Relaxed surfaces of NbC2Ti3N4Hf2 (P-3m1)

Miller indices refer to the conventional cell with roughly a = 3.1 Å, c = 15.1 Å. A slab's termination, or an adsorbate's site, needn't be the most stable one. Unless it was free, the lattice is the bulk crystal's, which may come from another functional.

A (01-14) slab (10 C, 10 Hf, 20 N, 5 Nb and 15 Ti atoms), relaxed in PBEsol:
60
Lattice="3.0994 0 0 0 18.4987 0 0 0 23.8055" pbc="T T F"
C 1.55 1.596 7.472
N 1.55 4.634 7.506
N 1.55 7.741 7.468
N 1.55 10.748 7.482
N 1.55 13.869 7.49
C 1.55 16.917 7.5
Hf 0 6.159 7.575
Hf 0 12.302 7.596
Nb 0 18.491 7.648
Ti 0 3.055 7.656
Ti 0 9.27 7.697
Ti 0 15.469 7.677
Nb 1.55 1.564 9.747
C 0 3.142 9.681
N 0 6.149 9.674
Hf 1.55 7.751 9.718
N 0 9.312 9.718
Ti 1.55 10.776 9.713
N 0 12.297 9.71
Hf 1.55 13.881 9.73
N 0 15.468 9.694
Ti 1.55 16.995 9.714
C 0 18.476 9.718
Ti 1.55 4.586 9.773
Ti 0 0.049 11.831
C 1.55 1.522 11.943
Nb 0 3.116 11.903
C 1.55 4.71 11.863
N 1.55 7.704 11.926
Hf 0 9.298 11.899
N 1.55 10.885 11.868
Ti 0 12.365 11.903
N 1.55 13.845 11.937
Hf 0 15.432 11.906
N 1.55 17.026 11.88
Ti 0 6.182 11.974
Ti 1.55 1.645 14.032
N 0 0.082 14.132
C 0 3.089 14.125
Nb 1.55 4.667 14.058
C 0 6.254 14.088
Ti 1.55 7.735 14.091
N 0 9.262 14.111
Hf 1.55 10.849 14.075
N 0 12.433 14.095
Ti 1.55 13.954 14.092
N 0 15.418 14.087
Hf 1.55 16.979 14.087
Ti 0 3.176 16.149
Ti 0 9.261 16.129
Ti 0 15.46 16.108
Hf 0 0.073 16.231
Nb 0 6.239 16.158
Hf 0 12.429 16.209
N 1.55 1.597 16.299
C 1.55 4.636 16.333
C 1.55 7.813 16.305
N 1.55 10.861 16.315
N 1.55 13.982 16.324
N 1.55 16.989 16.337

A (01-13) slab (10 C, 10 Hf, 20 N, 5 Nb and 15 Ti atoms), relaxed in PBEsol with the first 22 atoms held:
60
Lattice="3.0994 0 0 -1.5497 17.0813 0 0 0 26.6557" pbc="T T F"
Nb 1.55 1.265 11.273
C 0 2.84 11.446
Ti 1.55 4.282 11.69
N 0 5.829 11.878
Hf 1.55 7.396 12.054
N 0 8.957 12.234
Ti 1.55 10.439 12.457
N 0 11.92 12.679
Hf 1.55 13.481 12.86
N 0 15.049 13.036
Ti 1.55 16.596 13.224
C 1.55 0.956 13.468
Nb 0 2.531 13.64
C 1.55 4.105 13.813
Ti 0 5.547 14.057
N 1.55 7.094 14.245
Hf 0 8.661 14.421
N 1.55 10.222 14.601
Ti 0 11.704 14.824
N 1.55 13.185 15.047
Hf 0 14.747 15.227
N 1.55 16.314 15.403
N 0 6.86 7.657
Ti 1.55 7.98 7.904
N 0 9.565 7.932
Hf 1.55 11.025 8.202
N 0 12.586 8.291
Ti 1.55 14.107 8.681
C 0 15.542 8.686
C 1.55 1.581 9.041
Nb 1.55 17.073 9.019
Ti 0 2.986 9.419
N 1.55 4.529 9.507
Hf 0 6.013 9.531
N 1.55 7.684 9.877
Ti 0 9.252 10.147
N 1.55 10.698 10.286
Hf 0 12.245 10.514
N 1.55 13.828 10.677
Ti 0 15.339 10.902
C 1.55 16.787 11.086
Ti 1.55 0.789 15.563
C 0 2.219 15.836
Nb 1.55 3.791 15.965
C 0 5.355 16.193
Ti 1.55 6.818 16.365
N 0 8.335 16.596
Hf 1.55 9.946 16.768
N 0 11.495 17.024
Ti 1.55 13.021 17.126
N 0 14.492 17.453
Hf 1.55 16.054 17.524
N 1.55 0.481 17.795
Ti 0 2.037 17.851
C 1.55 3.47 18.216
Nb 0 5.071 18.242
C 1.55 6.606 18.575
Ti 0 8.044 18.579
N 1.55 9.595 19.005
Hf 0 11.041 19.109
